Relaxed crystal structures

Zn3Ti2N4 (I4/mmm), relaxed in r2SCAN:
{"group": "I4/mmm", "cell": {"a": 3.024, "c": 20.523}, "sites": [["Zn", "2a", 0, 0, 0], ["Zn", "4e", 0, 0, 0.4039], ["Ti", "4e", 0, 0, 0.1982], ["N", "4e", 0, 0, 0.0917], ["N", "4e", 0, 0, 0.2992]]}

Zn3Ti2N4 (R3m), relaxed in r2SCAN:
{"group": "R3m", "cell": {"a": 3.068, "c": 39.936}, "sites": [["Ti", "3a", 0, 0, 0], ["Ti", "3a", 0, 0, 0.1312], ["Zn", "3a", 0, 0, 0.7257], ["Zn", "3a", 0, 0, 0.5376], ["Zn", "3a", 0, 0, 0.5952], ["N", "3a", 0, 0, 0.3636], ["N", "3a", 0, 0, 0.7727], ["N", "3a", 0, 0, 0.4921], ["N", "3a", 0, 0, 0.6422]]}

ZnTiN2 (Pmc21), no spin, relaxed in r2SCAN:
{"group": "Pmc2_1", "cell": {"a": 3.271, "b": 5.635, "c": 5.181}, "sites": [["Zn", "2b", 0.5, 0.1717, 0.5], ["Ti", "2a", 0, 0.3298, -0.0021], ["N", "2a", 0, 0.3519, 0.3693], ["N", "2b", 0.5, 0.1734, 0.8949]]}

Zn3Ti2N4 (Pmc21), relaxed in r2SCAN:
{"group": "Pmc2_1", "cell": {"a": 3.28, "b": 51.853, "c": 5.223}, "sites": [["Zn", "2b", 0.5, 0.0186, 0.508], ["Zn", "2b", 0.5, 0.1267, 0.5079], ["Zn", "2b", 0.5, 0.2347, 0.5079], ["Zn", "2b", 0.5, 0.3427, 0.508], ["Zn", "2b", 0.5, 0.0894, 0.008], ["Zn", "2b", 0.5, 0.1975, 0.0079], ["Zn", "2b", 0.5, 0.3055, 0.0079], ["Zn", "2b", 0.5, 0.4153, 0], ["Zn", "2b", 0.5, 0.448, 0.5263], ["Zn", "2a", 0, 0.4562, 0.8836], ["Zn", "2a", 0, 0.487, 0.4984], ["Zn", "2b", 0.5, 0.4791, 0.1508], ["Ti", "2a", 0, 0.0356, 1.0054], ["Ti", "2a", 0, 0.1437, 1.0054], ["Ti", "2a", 0, 0.2517, 1.0053], ["Ti", "2a", 0, 0.3598, 1.0051], ["Ti", "2a", 0, 0.0724, 0.5054], ["Ti", "2a", 0, 0.1805, 0.5054], ["Ti", "2a", 0, 0.2885, 0.5053], ["Ti", "2a", 0, 0.3964, 0.5043], ["N", "2b", 0.5, 0.0188, 0.9009], ["N", "2b", 0.5, 0.1269, 0.9009], ["N", "2b", 0.5, 0.2349, 0.9008], ["N", "2b", 0.5, 0.343, 0.9008], ["N", "2a", 0, 0.038, 0.3749], ["N", "2a", 0, 0.146, 0.3748], ["N", "2a", 0, 0.2541, 0.3748], ["N", "2a", 0, 0.362, 0.3748], ["N", "2a", 0, 0.0701, 0.8749], ["N", "2a", 0, 0.1781, 0.8748], ["N", "2a", 0, 0.2862, 0.8748], ["N", "2a", 0, 0.3943, 0.8738], ["N", "2b", 0.5, 0.0892, 0.4009], ["N", "2b", 0.5, 0.1973, 0.4008], ["N", "2b", 0.5, 0.3053, 0.4007], ["N", "2b", 0.5, 0.4125, 0.3886]]}

Zn3Ti2N4 (P-4m2), relaxed in r2SCAN:
{"group": "P-4m2", "cell": {"a": 3.241, "c": 83.865}, "sites": [["Zn", "1a", 0, 0, 0], ["Zn", "1d", 0, 0, 0.5], ["Zn", "2e", 0, 0, 0.0541], ["Zn", "2e", 0, 0, 0.1082], ["Zn", "2e", 0, 0, 0.1622], ["Zn", "2e", 0, 0, 0.2163], ["Zn", "2e", 0, 0, 0.2704], ["Zn", "2e", 0, 0, 0.3245], ["Zn", "2e", 0, 0, 0.3786], ["Zn", "2e", 0, 0, 0.4333], ["Zn", "2f", 0.5, 0.5, 0.4516], ["Zn", "2e", 0, 0, 0.4676], ["Zn", "2f", 0.5, 0.5, 0.4838], ["Ti", "2f", 0.5, 0.5, 0.027], ["Ti", "2f", 0.5, 0.5, 0.0811], ["Ti", "2f", 0.5, 0.5, 0.1352], ["Ti", "2f", 0.5, 0.5, 0.1893], ["Ti", "2f", 0.5, 0.5, 0.2434], ["Ti", "2f", 0.5, 0.5, 0.2974], ["Ti", "2f", 0.5, 0.5, 0.3515], ["Ti", "2f", 0.5, 0.5, 0.4056], ["N", "2g", 0, 0.5, 0.0146], ["N", "2g", 0, 0.5, 0.0686], ["N", "2g", 0, 0.5, 0.1227], ["N", "2g", 0, 0.5, 0.1768], ["N", "2g", 0, 0.5, 0.2309], ["N", "2g", 0, 0.5, 0.285], ["N", "2g", 0, 0.5, 0.3391], ["N", "2g", 0, 0.5, 0.3931], ["N", "2g", 0.5, 0, 0.0395], ["N", "2g", 0.5, 0, 0.0936], ["N", "2g", 0.5, 0, 0.1477], ["N", "2g", 0.5, 0, 0.2017], ["N", "2g", 0.5, 0, 0.2558], ["N", "2g", 0.5, 0, 0.3099], ["N", "2g", 0.5, 0, 0.364], ["N", "2g", 0.5, 0, 0.4182]]}

ZnTiN2 (P-4m2), no spin, relaxed in r2SCAN:
{"group": "P-4m2", "cell": {"a": 3.243, "c": 4.531}, "sites": [["Zn", "1a", 0, 0, 0], ["Ti", "1c", 0.5, 0.5, 0.5], ["N", "2g", 0, 0.5, 0.2694]]}

Zn3TiN2 (Cm), no spin, relaxed in r2SCAN:
{"group": "Cm", "cell": {"a": 36.906, "b": 3.298, "c": 5.224, "beta": 87.89}, "sites": [["Zn", "2a", 0.5261, 0, 0.487], ["Zn", "2a", 0.4733, 0, 0.0008], ["Zn", "2a", 0.6242, 0, 0.9526], ["Zn", "2a", 0.3751, 0, 0.5219], ["Zn", "2a", 0.6788, 0, 0.2937], ["Zn", "2a", 0.6887, 0, 0.7883], ["Zn", "2a", 0.2266, 0, 0.0317], ["Zn", "2a", 0.2266, 0, 0.5134], ["Zn", "2a", 0.7723, 0, 0.2404], ["Zn", "2a", 0.7711, 0, 0.7619], ["Zn", "2a", 0.3207, 0, -0.0071], ["Zn", "2a", 0.3085, 0, 0.488], ["Ti", "2a", 0.0493, 0, 0.9788], ["Ti", "2a", 0.95, 0, 0.5042], ["Ti", "2a", 0.1017, 0, 0.4627], ["Ti", "2a", 0.8978, 0, 0.0169], ["N", "2a", 0.526, 0, 0.8807], ["N", "2a", 0.4733, 0, 0.3942], ["N", "2a", 0.053, 0, 0.3473], ["N", "2a", 0.9463, 0, 0.8749], ["N", "2a", 0.0978, 0, 0.8339], ["N", "2a", 0.9015, 0, 0.3854], ["N", "2a", 0.6241, 0, 0.3477], ["N", "2a", 0.3747, 0, 0.9161]]}

Zn3Ti2N4 (Cm), relaxed in r2SCAN:
{"group": "Cm", "cell": {"a": 105.121, "b": 3.268, "c": 5.195, "beta": 88.74}, "sites": [["Zn", "2a", 0.2939, 0, 0.5446], ["Zn", "2a", 0.3474, 0, 0.5261], ["Zn", "2a", 0.4009, 0, 0.502], ["Zn", "2a", 0.4544, 0, 0.478], ["Zn", "2a", 0.508, 0, 0.4541], ["Zn", "2a", 0.5616, 0, 0.4301], ["Zn", "2a", 0.6151, 0, 0.4063], ["Zn", "2a", 0.6687, 0, 0.3823], ["Zn", "2a", 0.3289, 0, 0.0339], ["Zn", "2a", 0.3825, 0, 0.0103], ["Zn", "2a", 0.436, 0, -0.0137], ["Zn", "2a", 0.4896, 0, 0.9623], ["Zn", "2a", 0.5431, 0, 0.9383], ["Zn", "2a", 0.5967, 0, 0.9145], ["Zn", "2a", 0.6502, 0, 0.8908], ["Zn", "2a", 0.7037, 0, 0.8598], ["Zn", "2a", 0.7228, 0, 0.2316], ["Zn", "2a", 0.7267, 0, 0.7274], ["Zn", "2a", 0.2407, 0, -0.0218], ["Zn", "2a", 0.2404, 0, 0.4582], ["Zn", "2a", 0.7574, 0, 0.1971], ["Zn", "2a", 0.7562, 0, 0.7145], ["Zn", "2a", 0.2747, 0, -0.0447], ["Zn", "2a", 0.2707, 0, 0.4561], ["Ti", "2a", 0.8022, 0, 0.0428], ["Ti", "2a", 0.8558, 0, 0.0199], ["Ti", "2a", 0.9094, 0, -0.004], ["Ti", "2a", 0.9629, 0, -0.028], ["Ti", "2a", 0.0165, 0, 0.948], ["Ti", "2a", 0.07, 0, 0.924], ["Ti", "2a", 0.1236, 0, 0.9003], ["Ti", "2a", 0.1771, 0, 0.8768], ["Ti", "2a", 0.8205, 0, 0.5358], ["Ti", "2a", 0.874, 0, 0.5118], ["Ti", "2a", 0.9276, 0, 0.4878], ["Ti", "2a", 0.9811, 0, 0.4638], ["Ti", "2a", 0.0347, 0, 0.4398], ["Ti", "2a", 0.0882, 0, 0.4159], ["Ti", "2a", 0.1418, 0, 0.3921], ["Ti", "2a", 0.1954, 0, 0.3668], ["N", "2a", 0.2939, 0, 0.9387], ["N", "2a", 0.3474, 0, 0.9201], ["N", "2a", 0.401, 0, 0.8961], ["N", "2a", 0.4545, 0, 0.8721], ["N", "2a", 0.5081, 0, 0.8481], ["N", "2a", 0.5616, 0, 0.8242], ["N", "2a", 0.6152, 0, 0.8003], ["N", "2a", 0.6687, 0, 0.7767], ["N", "2a", 0.3289, 0, 0.4283], ["N", "2a", 0.3824, 0, 0.4044], ["N", "2a", 0.436, 0, 0.3804], ["N", "2a", 0.4895, 0, 0.3564], ["N", "2a", 0.5431, 0, 0.3325], ["N", "2a", 0.5966, 0, 0.3086], ["N", "2a", 0.6502, 0, 0.2849], ["N", "2a", 0.7036, 0, 0.2553], ["N", "2a", 0.8035, 0, 0.4126], ["N", "2a", 0.857, 0, 0.39], ["N", "2a", 0.9105, 0, 0.3661], ["N", "2a", 0.9641, 0, 0.3421], ["N", "2a", 0.0176, 0, 0.3181], ["N", "2a", 0.0712, 0, 0.2941], ["N", "2a", 0.1248, 0, 0.2703], ["N", "2a", 0.1783, 0, 0.2467], ["N", "2a", 0.8193, 0, 0.9068], ["N", "2a", 0.8728, 0, 0.883], ["N", "2a", 0.9264, 0, 0.859], ["N", "2a", 0.98, 0, 0.835], ["N", "2a", 0.0335, 0, 0.811], ["N", "2a", 0.0871, 0, 0.7871], ["N", "2a", 0.1406, 0, 0.7633], ["N", "2a", 0.1941, 0, 0.738]]}

Zn3Ti2N4 (Pmc21), relaxed in r2SCAN:
{"group": "Pmc2_1", "cell": {"a": 3.262, "b": 13.786, "c": 5.179}, "sites": [["Zn", "2b", 0.5, 0.0691, 0.5], ["Zn", "2b", 0.5, 0.3455, -0.0139], ["Zn", "2b", 0.5, 0.4759, 0.4179], ["Ti", "2a", 0, 0.1361, 0.9975], ["Ti", "2a", 0, 0.2726, 0.4965], ["N", "2b", 0.5, 0.0718, 0.8947], ["N", "2a", 0, 0.1426, 0.3694], ["N", "2a", 0, 0.2667, 0.8678], ["N", "2b", 0.5, 0.3343, 0.3864]]}

Zn3Ti2N4 (P21/c), relaxed in r2SCAN:
{"group": "P2_1/c", "cell": {"a": 26.223, "b": 5.962, "c": 5.577, "beta": 93.82}, "sites": [["Zn", "4e", 0.0227, 0.1912, 0.0871], ["Zn", "4e", 0.0595, 0.717, 0.6721], ["Zn", "4e", 0.1026, 0.1737, 0.3873], ["Zn", "4e", 0.2687, 0.6659, -0.0057], ["Zn", "4e", 0.3152, 0.1677, 0.7781], ["Zn", "4e", 0.4764, 0.6667, 0.358], ["Ti", "4e", 0.1619, 0.6639, 0.2783], ["Ti", "4e", 0.2139, 0.1664, 0.1256], ["Ti", "4e", 0.3692, 0.6659, 0.6447], ["Ti", "4e", 0.4227, 0.1661, 0.4907], ["N", "4e", 0.1145, 0.6629, 0.958], ["N", "4e", 0.1662, 0.1631, 0.8086], ["N", "4e", 0.2091, 0.6618, 0.5978], ["N", "4e", 0.2612, 0.1659, 0.4456], ["N", "4e", 0.3223, 0.6655, 0.3262], ["N", "4e", 0.3749, 0.1618, 0.1696], ["N", "4e", 0.4169, 0.6616, 0.9661], ["N", "4e", 0.4697, 0.1659, 0.8089]]}

ZnTiN2 (P21/c), no spin, relaxed in r2SCAN:
{"group": "P2_1/c", "cell": {"a": 5.687, "b": 5.96, "c": 5.626, "beta": 72.8}, "sites": [["Zn", "4e", 0.8861, 0.6664, 0.3991], ["Ti", "4e", 0.6286, 0.1668, 0.6253], ["N", "4e", 0.6006, 0.6612, 0.1122], ["N", "4e", 0.8546, 0.1662, 0.8613]]}
